Relaxed structures: BaCoF6

In BaCoF6, every Ba atom was replaced by Ca or Sr. Each began in the structure of BaCoF6, and the atoms and the lattice relaxed within its symmetry.

CaCoF6 (R-3m), spin-polarized, unstable to distortion according to a learned potential, relaxed in r2SCAN+rVV10:
{"group": "R-3m", "cell": {"a": 6.887, "c": 6.715}, "sites": [["Ca", "3a", 0, 0, 0], ["Co", "3b", 0, 0, 0.5], ["F", "18h", 0.0883, 0.5441, 0.3329]]}

CaCoF6 (R-3m), held on the lattice of BaCoF6, spin-polarized, relaxed in r2SCAN+rVV10:
{"group": "R-3m", "cell": {"a": 7.333, "c": 7.069}, "sites": [["Ca", "3a", 0, 0, 0], ["Co", "3b", 0, 0, 0.5], ["F", "18h", 0.0998, 0.5499, 0.3271]]}
